Relaxed structures: Ga2S3

Hydrostatic pressure was applied to Ga2S3. The atoms and the lattice relaxed at each pressure.

Ga2S3 (R-3m), unstable to distortion according to a learned potential, relaxed in r2SCAN+D3(BJ):
{"group": "R-3m", "cell": {"a": 3.523, "c": 26.21}, "sites": [["Ga", "6c", 0, 0, 0.3979], ["S", "3a", 0, 0, 0], ["S", "6c", 0, 0, 0.2256]]}

Ga2S3 (R-3m), unstable to distortion according to a learned potential, relaxed in rVV10:
{"group": "R-3m", "cell": {"a": 3.603, "c": 26.144}, "sites": [["Ga", "6c", 0, 0, 0.3996], ["S", "3a", 0, 0, 0], ["S", "6c", 0, 0, 0.223]]}

Ga2S3 (R-3m), at 1.5 GPa, relaxed in r2SCAN+D3(BJ):
{"group": "R-3m", "cell": {"a": 3.506, "c": 25.57}, "sites": [["Ga", "6c", 0, 0, 0.3991], ["S", "3a", 0, 0, 0], ["S", "6c", 0, 0, 0.2232]]}

Ga2S3 (R-3m), at 1.5 GPa, relaxed in rVV10:
{"group": "R-3m", "cell": {"a": 3.585, "c": 25.528}, "sites": [["Ga", "6c", 0, 0, 0.4006], ["S", "3a", 0, 0, 0], ["S", "6c", 0, 0, 0.2209]]}

Ga2S3 (R-3m), at 3 GPa, relaxed in r2SCAN+D3(BJ):
{"group": "R-3m", "cell": {"a": 3.491, "c": 25.141}, "sites": [["Ga", "6c", 0, 0, 0.3998], ["S", "3a", 0, 0, 0], ["S", "6c", 0, 0, 0.2217]]}

Ga2S3 (R-3m), at 3 GPa, relaxed in rVV10:
{"group": "R-3m", "cell": {"a": 3.568, "c": 25.112}, "sites": [["Ga", "6c", 0, 0, 0.4012], ["S", "3a", 0, 0, 0], ["S", "6c", 0, 0, 0.2196]]}

Ga2S3 (R-3m), at 4.5 GPa, relaxed in r2SCAN+D3(BJ):
{"group": "R-3m", "cell": {"a": 3.477, "c": 24.812}, "sites": [["Ga", "6c", 0, 0, 0.4003], ["S", "3a", 0, 0, 0], ["S", "6c", 0, 0, 0.2206]]}

Ga2S3 (R-3m), at 4.5 GPa, relaxed in rVV10:
{"group": "R-3m", "cell": {"a": 3.552, "c": 24.786}, "sites": [["Ga", "6c", 0, 0, 0.4016], ["S", "3a", 0, 0, 0], ["S", "6c", 0, 0, 0.2185]]}

Ga2S3 (R-3m), at 6 GPa, relaxed in r2SCAN+D3(BJ):
{"group": "R-3m", "cell": {"a": 3.464, "c": 24.528}, "sites": [["Ga", "6c", 0, 0, 0.4007], ["S", "3a", 0, 0, 0], ["S", "6c", 0, 0, 0.2196]]}

Ga2S3 (R-3m), at 6 GPa, relaxed in rVV10:
{"group": "R-3m", "cell": {"a": 3.537, "c": 24.526}, "sites": [["Ga", "6c", 0, 0, 0.4019], ["S", "3a", 0, 0, 0], ["S", "6c", 0, 0, 0.2177]]}
